Relaxed crystal structures

CsAuCl3 (Pm-3m), relaxed in r2SCAN+rVV10:
{"group": "Pm-3m", "cell": {"a": 5.105}, "sites": [["Cs", "1a", 0, 0, 0], ["Au", "1b", 0.5, 0.5, 0.5], ["Cl", "3c", 0, 0.5, 0.5]]}

CsAuCl3 (I4/mmm), relaxed in r2SCAN+rVV10:
{"group": "I4/mmm", "cell": {"a": 7.343, "c": 10.795}, "sites": [["Cs", "4d", 0, 0.5, 0.25], ["Au", "2a", 0, 0, 0], ["Au", "2b", 0, 0, 0.5], ["Cl", "8h", 0.2255, 0.2255, 0], ["Cl", "4e", 0, 0, 0.2857]]}

CsAuCl3 (C2/m), relaxed in r2SCAN+rVV10:
{"group": "C2/m", "cell": {"a": 11.759, "b": 6.871, "c": 7.521, "beta": 91.01}, "sites": [["Cs", "4i", 0.3608, 0, 0.2775], ["Au", "2a", 0, 0, 0], ["Au", "2c", 0, 0, 0.5], ["Cl", "8j", 0.1115, 0.239, 0.1299], ["Cl", "4i", 0.825, 0, 0.3622]]}

CsAuCl3 (P4/mbm), no spin, relaxed in r2SCAN+rVV10:
{"group": "P4/mbm", "cell": {"a": 7.93, "c": 10.624}, "sites": [["Cs", "4e", 0, 0, 0.1956], ["Au", "2d", 0, 0.5, 0], ["Au", "2c", 0, 0.5, 0.5], ["Cl", "4g", 0.2037, 0.7037, 0], ["Cl", "8k", 0.3545, 0.8545, 0.348]]}

CsAuCl3 (P42/n), relaxed in r2SCAN+rVV10:
{"group": "P4_2/n", "origin": 1, "cell": {"a": 7.272, "c": 12.908}, "sites": [["Cs", "4e", 0, 0.5, 0.1755], ["Au", "4f", 0, 0, 0.0976], ["Cl", "4f", 0, 0, 0.283], ["Cl", "8g", 0.2882, 0.1283, 0.0852]]}

CsAuCl3 (P-1), relaxed in r2SCAN+rVV10:
{"group": "P-1", "cell": {"a": 7.62, "b": 4.109, "c": 12.173, "alpha": 81.8, "beta": 58.39, "gamma": 106.42}, "sites": [["Cs", "2i", 0.3272, 0.2997, 0.2399], ["Au", "1a", 0, 0, 0], ["Au", "1f", 0.5, 0, 0.5], ["Cl", "2i", 0.2482, 0.878, 0.0327], ["Cl", "2i", 0.1774, 0.6188, 0.531], ["Cl", "2i", 0.7166, 1.0004, 0.2739]]}

CsAuCl3 (I-42m), no spin, relaxed in r2SCAN+rVV10:
{"group": "I-42m", "cell": {"a": 7.091, "c": 14.425}, "sites": [["Cs", "4d", 0, 0.5, 0.25], ["Au", "4e", 0, 0, 0.0874], ["Cl", "4e", 0, 0, 0.2545], ["Cl", "8i", 0.229, 0.229, 0.0777]]}

CsAuCl3 (P-421c), relaxed in r2SCAN+rVV10:
{"group": "P-42_1c", "cell": {"a": 7.245, "c": 13.014}, "sites": [["Cs", "4d", 0, 0.5, 0.179], ["Au", "4c", 0, 0, 0.0967], ["Cl", "4c", 0, 0, 0.2806], ["Cl", "8e", 0.2874, 0.1331, 0.0843]]}

CsAuCl3 (P21), no spin, relaxed in r2SCAN+rVV10:
{"group": "P2_1", "cell": {"a": 7.9, "b": 7.953, "c": 10.582, "beta": 103.26}, "sites": [["Cs", "2a", 0.1639, 0, 0.3751], ["Cs", "2a", 0.3027, 0.9765, 0.9058], ["Au", "2a", 0.239, 0.4973, 0.1177], ["Au", "2a", 0.2633, 0.4519, 0.3605], ["Cl", "2a", 0.0101, 0.5983, 0.3504], ["Cl", "2a", 0.0853, 0.2492, 0.0812], ["Cl", "2a", 0.2665, 0.5147, 0.8943], ["Cl", "2a", 0.2821, 0.3868, 0.5825], ["Cl", "2a", 0.3852, 0.7433, 0.1824], ["Cl", "2a", 0.4859, 0.8053, 0.6435]]}
